Relaxed structures: Pm-3m Ti3AlC(100) on Fm-3m Al(100)

4 cells of Ti3AlC(100) on 9 of Al(100), with [001] along [011]; the film is strained by +1.4% and +1.4% in the plane and −0.7% along its normal. The learned potential PET-MAD placed the film on the substrate, for up to three pairs of terminations. DFT then relaxed up to 6 Å on each side of the interface, with the rest of the substrate held and the rest of the film rigid, and the same atoms of each slab alone.

The interface (66 Al, 12 C and 36 Ti atoms), relaxed in r2SCAN+rVV10:
114
Lattice="8.4381 0 0 0 8.4381 0 0 0 35.84" pbc="T T F"
Al 1.404 1.403 6.731
Al 4.217 1.403 6.731
Al 7.029 1.403 6.731
Al 1.404 4.216 6.731
Al 4.217 4.216 6.731
Al 7.029 4.216 6.731
Al 1.404 7.028 6.731
Al 4.217 7.028 6.731
Al 7.029 7.028 6.731
Al 2.81 2.811 8.761
Al 5.623 2.811 8.761
Al 8.435 2.811 8.761
Al 2.81 5.624 8.761
Al 5.623 5.624 8.761
Al 8.435 5.624 8.761
Al 2.81 8.436 8.761
Al 5.623 8.436 8.761
Al 8.435 8.436 8.761
Al 1.406 1.406 10.775
Al 4.219 1.406 10.775
Al 7.031 1.406 10.775
Al 1.406 4.219 10.775
Al 4.219 4.219 10.775
Al 7.031 4.219 10.775
Al 1.406 7.032 10.775
Al 4.219 7.032 10.775
Al 7.031 7.032 10.775
Al 0 0 12.826
Al 2.822 0 12.776
Al 5.616 0 12.776
Al 0 2.821 12.776
Al 2.812 2.812 12.769
Al 5.626 2.812 12.769
Al 0 5.616 12.776
Al 2.812 5.626 12.769
Al 5.626 5.626 12.769
Al 4.219 1.415 14.712
Al 1.415 4.219 14.712
Al 4.219 4.219 14.733
Al 7.023 4.219 14.711
Al 4.219 7.023 14.712
Al 1.409 1.408 14.767
Al 7.03 1.409 14.767
Al 1.409 7.029 14.767
Al 7.03 7.029 14.767
Al 2.874 0 16.633
Al 5.565 0 16.633
Al 0 2.873 16.634
Al 0 5.565 16.633
Al 2.807 2.807 16.711
Al 5.631 2.808 16.71
Al 2.808 5.63 16.711
Al 5.632 5.631 16.71
Al 0.001 0.001 16.924
Ti 4.221 1.833 18.79
C 2.126 2.124 18.829
C 6.317 2.124 18.83
Ti 1.832 4.22 18.79
Ti 6.61 4.22 18.789
C 2.125 6.315 18.829
C 6.317 6.315 18.829
Ti 4.221 6.605 18.79
Ti 1.971 0 19.146
Ti 6.471 0 19.146
Ti 0.002 1.969 19.146
Ti 0.002 6.47 19.146
Al 4.221 4.22 20.887
Al 4.221 0 20.999
Ti 2.222 2.219 20.964
Ti 6.221 2.22 20.964
Al 0.002 4.219 21
Ti 2.221 6.22 20.964
Ti 6.221 6.219 20.964
Al 0.002 0.001 21.123
Ti 2.15 0 22.999
Ti 6.293 0 22.999
Ti 0.002 2.148 22.999
C 2.108 2.107 23.023
C 6.333 2.107 23.023
Ti 0.002 6.291 22.998
C 2.109 6.332 23.023
C 6.333 6.332 23.023
Ti 4.221 2.149 23.083
Ti 2.151 4.219 23.082
Ti 6.292 4.219 23.083
Ti 4.221 6.29 23.083
Al 0 0.002 25.101
Al 4.219 0.002 25.101
Ti 2.114 2.108 25.104
Ti 6.333 2.108 25.104
Al 0 4.221 25.101
Al 4.219 4.221 25.101
Ti 2.114 6.328 25.104
Ti 6.333 6.328 25.104
Ti 2.115 -0.001 27.151
Ti 6.334 -0.001 27.151
C 2.108 2.109 27.168
Ti 4.217 2.106 27.151
C 6.328 2.109 27.168
Ti 8.436 2.106 27.151
Ti 2.115 4.218 27.151
Ti 6.334 4.218 27.151
C 2.108 6.328 27.168
Ti 4.217 6.325 27.151
C 6.328 6.328 27.168
Ti 8.436 6.325 27.151
Al 0.004 0.001 29.062
Al 4.223 0.001 29.062
Al 0.004 4.22 29.062
Al 4.223 4.22 29.062
Ti 2.112 2.107 29.162
Ti 6.331 2.107 29.162
Ti 2.112 6.327 29.162
Ti 6.331 6.327 29.162

The strained slab of Pm-3m Ti3AlC(100) alone (12 Al, 12 C and 36 Ti atoms), relaxed in r2SCAN+rVV10:
60
Lattice="8.4381 0 0 0 8.4381 0 0 0 24" pbc="T T F"
C 2.115 2.111 6.754
C 6.334 2.111 6.754
C 2.115 6.33 6.754
C 6.334 6.33 6.754
Ti 2.115 0.001 7.038
Ti 6.334 0.001 7.037
Ti 0.006 2.111 7.038
Ti 4.224 2.111 7.037
Ti 2.115 4.22 7.038
Ti 6.334 4.22 7.038
Ti 0.006 6.33 7.038
Ti 4.224 6.33 7.037
Al 0.006 0.001 8.945
Al 4.224 0.001 8.945
Al 0.006 4.22 8.945
Al 4.225 4.22 8.945
Ti 2.115 2.111 8.961
Ti 6.334 2.111 8.961
Ti 2.115 6.33 8.961
Ti 6.334 6.33 8.961
Ti 2.115 0.001 11.033
Ti 6.334 0.001 11.033
Ti 0.006 2.111 11.033
C 2.115 2.111 11.027
Ti 4.225 2.111 11.033
C 6.334 2.111 11.027
Ti 2.115 4.22 11.033
Ti 6.334 4.22 11.033
Ti 0.006 6.33 11.033
C 2.115 6.33 11.027
Ti 4.225 6.33 11.033
C 6.334 6.33 11.027
Al 0.004 0.003 13.104
Al 4.223 0.003 13.104
Ti 2.117 2.109 13.108
Ti 6.336 2.109 13.108
Al 0.004 4.222 13.104
Al 4.223 4.222 13.104
Ti 2.117 6.328 13.108
Ti 6.336 6.328 13.108
Ti 2.119 0 15.154
Ti 6.338 0 15.154
Ti 0.002 2.107 15.154
C 2.112 2.11 15.172
Ti 4.221 2.107 15.154
C 6.331 2.11 15.172
Ti 2.119 4.219 15.154
Ti 6.338 4.219 15.154
Ti 0.002 6.326 15.154
C 2.112 6.329 15.172
Ti 4.221 6.326 15.154
C 6.331 6.329 15.172
Al 0.007 0.001 17.065
Al 4.226 0.001 17.065
Al 0.007 4.221 17.065
Al 4.226 4.221 17.065
Ti 2.116 2.108 17.165
Ti 6.335 2.108 17.165
Ti 2.116 6.327 17.165
Ti 6.335 6.327 17.165

The interface (66 Al, 12 C and 36 Ti atoms), relaxed in r2SCAN+rVV10:
114
Lattice="8.4381 0 0 0 8.4381 0 0 0 35.84" pbc="T T F"
Al 1.404 1.403 6.616
Al 4.217 1.403 6.616
Al 7.029 1.403 6.616
Al 1.404 4.216 6.616
Al 4.217 4.216 6.616
Al 7.029 4.216 6.616
Al 1.404 7.028 6.616
Al 4.217 7.028 6.616
Al 7.029 7.028 6.616
Al 2.81 2.811 8.645
Al 5.623 2.811 8.645
Al 8.435 2.811 8.645
Al 2.81 5.624 8.645
Al 5.623 5.624 8.645
Al 8.435 5.624 8.645
Al 2.81 8.436 8.645
Al 5.623 8.436 8.645
Al 8.435 8.436 8.645
Al 1.406 1.406 10.659
Al 4.219 1.406 10.659
Al 7.031 1.406 10.659
Al 1.406 4.219 10.659
Al 4.219 4.219 10.659
Al 7.031 4.219 10.659
Al 1.406 7.032 10.659
Al 4.219 7.032 10.659
Al 7.031 7.032 10.659
Al 5.626 0.005 12.65
Al 2.818 2.813 12.65
Al 5.626 2.813 12.641
Al 5.626 5.621 12.65
Al 2.819 0.006 12.671
Al 8.433 0.006 12.672
Al 8.434 2.813 12.65
Al 2.819 5.62 12.671
Al 8.433 5.62 12.672
Al 1.409 1.43 14.624
Al 4.249 1.435 14.633
Al 7.005 1.435 14.634
Al 1.409 4.196 14.624
Al 4.249 4.191 14.633
Al 7.005 4.191 14.634
Al 1.409 7.032 14.562
Al 4.244 7.032 14.624
Al 7.01 7.032 14.624
Al 0.009 5.632 16.476
Al 2.809 5.632 16.478
Al 0.009 8.432 16.476
Al 2.81 8.433 16.478
Al 5.629 0.05 16.646
Al 2.866 2.813 16.646
Al 8.393 2.813 16.647
Al 5.629 5.577 16.646
Al 5.629 2.814 16.851
Al 1.409 7.034 18.66
Ti 3.803 0.985 18.779
Ti 7.463 0.982 18.78
Ti 3.804 4.642 18.779
Ti 7.462 4.644 18.78
Al 1.413 2.814 18.981
Al 5.633 7.033 18.98
Al 5.634 2.813 19.459
Ti 1.413 0.649 20.799
Ti 1.413 4.978 20.799
Ti 3.469 7.033 20.798
Ti 7.797 7.033 20.8
C 3.516 0.697 20.853
C 7.749 0.697 20.854
C 3.516 4.93 20.853
C 7.749 4.93 20.854
Ti 5.633 0.61 21.024
Ti 3.43 2.814 21.024
Ti 7.836 2.814 21.024
Ti 5.633 5.017 21.024
Ti 3.456 0.635 22.946
Ti 7.811 0.636 22.946
Ti 3.455 4.992 22.946
Ti 7.811 4.991 22.946
Al 1.414 7.033 22.946
Al 1.414 2.814 22.993
Al 5.633 2.814 22.952
Al 5.633 7.033 22.993
Ti 1.412 0.702 25.013
C 3.522 0.706 25.024
Ti 5.631 0.702 25.013
C 7.741 0.706 25.024
Ti 3.526 2.815 25.012
Ti 7.745 2.815 25.012
Ti 1.412 4.921 25.013
C 3.522 4.925 25.024
Ti 5.631 4.921 25.013
C 7.741 4.925 25.024
Ti 3.526 7.034 25.012
Ti 7.745 7.034 25.012
Ti 3.522 0.706 27.062
Ti 7.741 0.706 27.062
Al 1.414 2.817 27.089
Al 5.633 2.817 27.089
Ti 3.522 4.925 27.062
Ti 7.741 4.925 27.062
Al 1.414 7.036 27.089
Al 5.633 7.036 27.089
Ti 1.414 0.705 28.962
Ti 5.633 0.705 28.962
Ti 3.523 2.813 28.963
Ti 7.742 2.813 28.963
Ti 1.414 4.925 28.962
Ti 5.633 4.925 28.962
Ti 3.523 7.032 28.963
Ti 7.742 7.032 28.963
C 3.525 0.705 29.244
C 7.744 0.705 29.244
C 3.525 4.924 29.244
C 7.744 4.924 29.244

The strained slab of Pm-3m Ti3AlC(100) alone (12 Al, 12 C and 36 Ti atoms), relaxed in r2SCAN+rVV10:
60
Lattice="8.4381 0 0 0 8.4381 0 0 0 24" pbc="T T F"
Ti 3.526 0.703 6.768
Ti 7.747 0.703 6.768
Ti 3.526 4.921 6.768
Ti 7.747 4.922 6.768
Al 1.418 2.812 6.885
Al 5.637 2.812 6.885
Al 1.418 7.031 6.885
Al 5.637 7.031 6.885
Ti 1.417 0.703 8.799
C 3.527 0.703 8.797
Ti 5.637 0.703 8.798
C 7.746 0.703 8.797
Ti 3.528 2.812 8.799
Ti 7.747 2.812 8.799
Ti 1.417 4.922 8.799
C 3.527 4.922 8.797
Ti 5.637 4.922 8.798
C 7.746 4.922 8.797
Ti 3.528 7.031 8.799
Ti 7.746 7.031 8.799
Ti 3.528 0.703 10.862
Ti 7.746 0.702 10.862
Al 1.418 2.812 10.876
Al 5.637 2.812 10.876
Ti 3.528 4.922 10.862
Ti 7.746 4.922 10.862
Al 1.418 7.031 10.876
Al 5.637 7.032 10.876
Ti 1.415 0.701 12.935
C 3.526 0.705 12.946
Ti 5.635 0.701 12.935
C 7.745 0.705 12.946
Ti 3.53 2.814 12.934
Ti 7.749 2.814 12.934
Ti 1.415 4.92 12.935
C 3.526 4.924 12.946
Ti 5.635 4.92 12.935
C 7.745 4.924 12.946
Ti 3.53 7.033 12.934
Ti 7.749 7.033 12.934
Ti 3.526 0.705 14.985
Ti 7.745 0.705 14.985
Al 1.418 2.816 15.011
Al 5.637 2.816 15.011
Ti 3.526 4.923 14.985
Ti 7.745 4.923 14.985
Al 1.418 7.035 15.011
Al 5.637 7.035 15.011
Ti 1.418 0.704 16.884
Ti 5.637 0.704 16.884
Ti 3.527 2.812 16.885
Ti 7.746 2.812 16.885
Ti 1.418 4.923 16.884
Ti 5.637 4.923 16.884
Ti 3.527 7.031 16.885
Ti 7.746 7.031 16.885
C 3.528 0.703 17.166
C 7.747 0.703 17.166
C 3.528 4.922 17.166
C 7.747 4.922 17.166
